Relaxed structures: Fm-3m NaBr(100) on Fm-3m CaSe(100)

1 cell of NaBr(100) on 1 of CaSe(100), with [01-1] along [011]; the film is strained by +0.5% and +0.5% in the plane and +0.0% along its normal. The learned potential PET-MAD placed the film on the substrate, for up to three pairs of terminations. DFT then relaxed up to 6 Å on each side of the interface, with the rest of the substrate held and the rest of the film rigid, and the same atoms of each slab alone.

The interface (7 Br, 7 Ca, 7 Na and 7 Se atoms), relaxed in r2SCAN+rVV10:
28
Lattice="4.1864 0 0 0 4.1864 0 0 0 51.84" pbc="T T F"
Se 2.094 2.092 6.696
Ca 0.001 4.185 6.808
Ca 2.094 2.093 9.662
Se 4.185 4.186 9.703
Ca 0 0 12.641
Se 2.093 2.093 12.641
Se 0 0 15.601
Ca 2.093 2.093 15.601
Ca 0 0 18.561
Se 2.093 2.093 18.561
Se 4.185 0.004 21.507
Ca 2.092 2.097 21.521
Ca 4.183 0.006 24.435
Se 2.09 2.1 24.477
Br 4.181 0.01 27.449
Na 2.088 2.101 27.388
Na 4.179 0.015 30.386
Br 2.084 2.109 30.362
Br 4.173 0.017 33.315
Na 2.08 2.11 33.315
Na 4.173 0.017 36.261
Br 2.08 2.11 36.261
Br 4.173 0.017 39.207
Na 2.08 2.11 39.207
Br 2.079 2.107 42.136
Na 4.182 0.019 42.173
Na 2.083 2.107 45.031
Br 4.174 0.011 45.158

The strained slab of Fm-3m NaBr(100) alone (7 Br and 7 Na atoms), relaxed in r2SCAN+rVV10:
14
Lattice="4.1864 0 0 0 4.1864 0 0 0 32" pbc="T T F"
Br 4.169 0.013 7.105
Na 2.079 2.104 7.236
Na 4.162 0.011 10.084
Br 2.068 2.106 10.128
Br 4.162 0.021 13.052
Na 2.069 2.114 13.052
Na 4.162 0.021 15.998
Br 2.069 2.114 15.998
Br 4.162 0.021 18.944
Na 2.069 2.114 18.944
Na 4.171 0.023 21.91
Br 2.068 2.111 21.873
Na 2.072 2.111 24.768
Br 4.163 0.015 24.895
